Relaxed structures: F-43m BAs(110) on Pm-3m Ca3BiN(100)

3 cells of BAs(110) on 2 of Ca3BiN(100), with [001] along [001]; the film is strained by +2.0% and −3.8% in the plane and −0.1% along its normal. The learned potential PET-MAD placed the film on the substrate, for up to three pairs of terminations. DFT then relaxed up to 6 Å on each side of the interface, with the rest of the substrate held and the rest of the film rigid, and the same atoms of each slab alone.

The interface (42 As, 42 B, 10 Bi, 30 Ca and 10 N atoms), relaxed in r2SCAN+rVV10:
134
Lattice="0 4.8769 0 -9.7538 0 0 0 0 61.44" pbc="T T F"
Ca -2.958 4.874 6.617
N -2.409 2.435 6.684
Ca -0.311 2.439 6.69
Bi -9.688 4.876 8.861
Ca -2.73 2.436 8.981
Ca -7.141 2.438 9.125
Bi -4.941 4.874 9.171
Ca -2.431 0 11.427
N -7.326 2.437 11.427
Ca -0.027 2.438 11.37
Ca -7.326 0.001 11.466
Ca -4.856 2.437 11.537
N -2.426 2.437 11.485
Bi -4.877 0 13.884
Bi 0 0 13.884
Ca -7.315 2.438 13.884
Ca -2.438 2.438 13.884
Ca -7.315 0 16.322
Ca -2.438 0 16.322
N -7.315 2.438 16.322
Ca -4.877 2.438 16.322
N -2.438 2.438 16.322
Ca 0 2.438 16.322
Bi -4.877 0 18.761
Bi 0 0 18.761
Ca -7.315 2.438 18.761
Ca -2.438 2.438 18.761
Ca -7.315 0 21.199
Ca -2.438 0 21.199
N -7.315 2.438 21.199
Ca -4.877 2.438 21.199
N -2.438 2.438 21.199
Ca 0 2.438 21.199
Bi -4.877 0 23.638
Bi 0 0 23.638
Ca -7.315 2.438 23.638
Ca -2.438 2.438 23.638
Ca -9.745 2.44 25.993
Ca -7.315 0.001 26.067
Ca -2.451 0.001 26.056
N -7.308 2.442 26.082
Ca -4.891 2.448 26.131
N -2.451 2.44 26.111
Bi -0.046 4.872 28.295
Ca -2.267 2.428 28.418
Ca -7.488 2.423 28.454
Bi -4.886 0.087 28.561
Ca -7.732 4.821 30.647
Ca -5.045 2.91 31.018
N -7.298 2.534 31.093
B -7.486 2.044 32.431
As -2.644 0.65 32.657
As -5.851 0.571 32.791
As -9.188 0.74 32.773
B -1.052 1.732 33.188
B -4.251 1.614 33.289
As -7.517 3.146 34.374
As -4.277 3.175 34.549
As -1.01 3.224 34.504
B -9.116 4.417 34.49
B -2.655 4.391 34.528
B -5.915 4.375 34.571
B -7.525 1.98 36.142
As -9.132 0.728 36.178
As -5.911 0.731 36.199
As -2.64 0.732 36.191
B -4.271 1.936 36.234
B -1.01 1.958 36.195
As -7.52 3.172 37.874
As -4.269 3.172 37.874
As -1.018 3.172 37.874
B -9.145 4.409 37.874
B -5.894 4.409 37.874
B -2.643 4.409 37.874
As -9.146 0.733 39.562
As -5.895 0.733 39.562
As -2.643 0.733 39.562
B -7.52 1.97 39.562
B -4.268 1.97 39.562
B -1.017 1.97 39.562
As -7.52 3.172 41.251
As -4.269 3.172 41.251
As -1.018 3.172 41.251
B -9.145 4.409 41.251
B -5.894 4.409 41.251
B -2.643 4.409 41.251
As -9.146 0.733 42.94
As -5.895 0.733 42.94
As -2.643 0.733 42.94
B -7.52 1.97 42.94
B -4.268 1.97 42.94
B -1.017 1.97 42.94
As -7.52 3.172 44.628
As -4.269 3.172 44.628
As -1.018 3.172 44.628
B -9.145 4.409 44.628
B -5.894 4.409 44.628
B -2.643 4.409 44.628
As -9.146 0.733 46.317
As -5.895 0.733 46.317
As -2.643 0.733 46.317
B -7.52 1.97 46.317
B -4.268 1.97 46.317
B -1.017 1.97 46.317
As -7.52 3.172 48.005
As -4.269 3.172 48.005
As -1.018 3.172 48.005
B -9.145 4.409 48.006
B -5.894 4.409 48.006
B -2.643 4.409 48.006
As -9.146 0.733 49.694
As -5.895 0.733 49.694
As -2.643 0.733 49.694
B -7.52 1.97 49.694
B -4.268 1.97 49.694
B -1.017 1.97 49.694
As -7.519 3.168 51.38
As -4.268 3.168 51.38
As -1.017 3.168 51.38
B -9.144 4.404 51.365
B -5.893 4.404 51.365
B -2.641 4.404 51.365
As -9.147 0.761 53.064
As -5.895 0.761 53.064
As -2.644 0.761 53.064
B -7.52 1.967 53.077
B -4.269 1.967 53.077
B -1.018 1.967 53.077
B -9.146 4.132 54.358
B -5.895 4.132 54.358
B -2.643 4.132 54.358
As -7.521 3.099 54.902
As -4.27 3.099 54.902
As -1.019 3.099 54.902

The strained slab of F-43m BAs(110) alone (42 As and 42 B atoms), relaxed in r2SCAN+rVV10:
84
Lattice="0 4.8769 0 -9.7538 0 0 0 0 35.84" pbc="T T F"
As -9.151 0.637 6.797
As -5.9 0.637 6.797
As -2.649 0.637 6.797
B -7.526 1.665 7.341
B -4.274 1.664 7.342
B -1.023 1.664 7.342
As -7.525 3.183 8.636
As -4.274 3.183 8.636
As -1.023 3.183 8.636
B -9.151 4.391 8.631
B -5.899 4.391 8.631
B -2.648 4.391 8.631
As -9.15 0.716 10.317
As -5.899 0.717 10.317
As -2.647 0.717 10.317
B -7.525 1.946 10.336
B -4.273 1.946 10.336
B -1.022 1.946 10.336
As -7.524 3.158 12.011
As -4.273 3.158 12.011
As -1.022 3.158 12.011
B -9.149 4.395 12.011
B -5.898 4.395 12.011
B -2.647 4.395 12.011
As -9.15 0.719 13.699
As -5.899 0.719 13.699
As -2.647 0.719 13.699
B -7.524 1.956 13.7
B -4.272 1.956 13.7
B -1.021 1.956 13.7
As -7.524 3.158 15.388
As -4.273 3.158 15.388
As -1.022 3.158 15.388
B -9.149 4.395 15.388
B -5.898 4.395 15.388
B -2.647 4.395 15.388
As -9.15 0.719 17.076
As -5.899 0.719 17.076
As -2.647 0.719 17.076
B -7.524 1.956 17.077
B -4.272 1.956 17.077
B -1.021 1.956 17.077
As -7.524 3.158 18.765
As -4.273 3.158 18.765
As -1.022 3.158 18.765
B -9.149 4.395 18.765
B -5.898 4.395 18.765
B -2.647 4.395 18.765
As -9.15 0.719 20.454
As -5.899 0.719 20.454
As -2.647 0.719 20.454
B -7.524 1.956 20.454
B -4.272 1.956 20.454
B -1.021 1.956 20.454
As -7.524 3.158 22.142
As -4.273 3.158 22.142
As -1.022 3.158 22.142
B -9.149 4.395 22.143
B -5.898 4.395 22.143
B -2.647 4.395 22.143
As -9.15 0.719 23.831
As -5.899 0.719 23.831
As -2.647 0.719 23.831
B -7.524 1.956 23.831
B -4.272 1.956 23.831
B -1.021 1.956 23.831
As -7.523 3.155 25.517
As -4.272 3.155 25.517
As -1.02 3.155 25.517
B -9.148 4.39 25.502
B -5.896 4.39 25.502
B -2.645 4.39 25.502
As -9.151 0.747 27.201
As -5.899 0.747 27.201
As -2.648 0.747 27.201
B -7.524 1.953 27.214
B -4.273 1.953 27.214
B -1.022 1.953 27.214
B -9.15 4.118 28.495
B -5.899 4.118 28.495
B -2.647 4.118 28.495
As -7.525 3.085 29.039
As -4.274 3.085 29.039
As -1.023 3.085 29.039

The interface (42 As, 42 B, 10 Bi, 30 Ca and 10 N atoms), relaxed in r2SCAN+rVV10:
134
Lattice="0 4.8769 0 -9.7538 0 0 0 0 64" pbc="T T F"
Bi -0.25 4.872 7.747
Ca -2.229 2.439 7.779
Ca -7.418 0 9.878
Ca -9.584 2.435 9.918
N -2.609 2.434 10.052
Ca -2.311 4.875 10.212
N -7.249 2.434 10.251
Ca -4.941 2.437 10.396
Ca -7.392 2.436 12.573
Ca -2.379 2.436 12.579
Bi -4.867 4.875 12.586
Bi -0.002 4.875 12.619
Ca -7.315 0 15.015
Ca -2.438 0 15.015
N -7.315 2.438 15.015
Ca -4.877 2.438 15.015
N -2.438 2.438 15.015
Ca 0 2.438 15.015
Bi -4.877 0 17.454
Bi 0 0 17.454
Ca -7.315 2.438 17.454
Ca -2.438 2.438 17.454
Ca -7.315 0 19.892
Ca -2.438 0 19.892
N -7.315 2.438 19.892
Ca -4.877 2.438 19.892
N -2.438 2.438 19.892
Ca 0 2.438 19.892
Bi -4.877 0 22.331
Bi 0 0 22.331
Ca -7.315 2.438 22.331
Ca -2.438 2.438 22.331
Ca -7.315 0 24.769
Ca -2.438 0 24.769
N -7.315 2.438 24.769
Ca -4.877 2.438 24.769
N -2.438 2.438 24.769
Ca 0 2.438 24.769
Ca -7.253 2.42 27.181
Ca -2.519 2.436 27.197
Bi -9.748 4.866 27.204
Bi -4.87 4.87 27.199
Ca -0.07 2.427 29.387
N -2.373 2.435 29.493
Ca -7.182 4.842 29.504
N -7.473 2.401 29.633
Ca -4.685 2.444 29.862
Ca -2.489 4.876 29.878
Ca -7.322 2.372 31.938
Bi -5.114 0.061 31.974
As -2.88 2.951 34.031
As -9.361 2.973 34.144
B -4.511 4.182 34.265
As -6.094 2.933 34.368
B -1.285 3.974 34.59
B -7.729 3.984 34.71
As -4.46 0.568 35.888
As -1.244 0.601 35.921
B -2.856 1.832 35.893
As -7.726 0.61 35.992
B -9.356 1.794 35.955
B -6.082 1.767 36.043
As -9.366 3.013 37.627
As -2.854 3.006 37.606
B -1.235 4.246 37.636
B -4.462 4.253 37.615
As -6.086 3.012 37.657
B -7.731 4.22 37.659
As -7.728 0.575 39.318
As -4.476 0.575 39.318
As -1.225 0.575 39.318
B -9.353 1.811 39.319
B -6.101 1.811 39.319
B -2.85 1.811 39.319
As -9.353 3.013 41.007
As -6.102 3.013 41.007
As -2.851 3.013 41.007
B -7.727 4.25 41.007
B -4.476 4.25 41.007
B -1.225 4.25 41.007
As -7.728 0.575 42.696
As -4.476 0.575 42.696
As -1.225 0.575 42.696
B -9.353 1.811 42.696
B -6.101 1.811 42.696
B -2.85 1.811 42.696
As -9.353 3.013 44.384
As -6.102 3.013 44.384
As -2.851 3.013 44.384
B -7.727 4.25 44.384
B -4.476 4.25 44.384
B -1.225 4.25 44.384
As -7.728 0.575 46.073
As -4.476 0.575 46.073
As -1.225 0.575 46.073
B -9.353 1.811 46.073
B -6.101 1.811 46.073
B -2.85 1.811 46.073
As -9.353 3.013 47.761
As -6.102 3.013 47.761
As -2.851 3.013 47.761
B -7.727 4.25 47.762
B -4.476 4.25 47.762
B -1.225 4.25 47.762
As -7.728 0.575 49.45
As -4.476 0.575 49.45
As -1.225 0.575 49.45
B -9.353 1.811 49.45
B -6.101 1.811 49.45
B -2.85 1.811 49.45
As -9.353 3.013 51.139
As -6.102 3.013 51.139
As -2.851 3.013 51.139
B -7.727 4.25 51.139
B -4.476 4.25 51.139
B -1.225 4.25 51.139
As -7.727 0.571 52.825
As -4.475 0.571 52.825
As -1.224 0.571 52.825
B -9.351 1.806 52.81
B -6.1 1.806 52.81
B -2.849 1.806 52.81
As -9.354 3.041 54.508
As -6.103 3.041 54.508
As -2.852 3.041 54.508
B -7.728 4.247 54.521
B -4.476 4.247 54.521
B -1.225 4.247 54.521
B -9.353 1.535 55.803
B -6.102 1.535 55.803
B -2.851 1.535 55.803
As -7.729 0.502 56.346
As -4.478 0.502 56.346
As -1.226 0.502 56.346
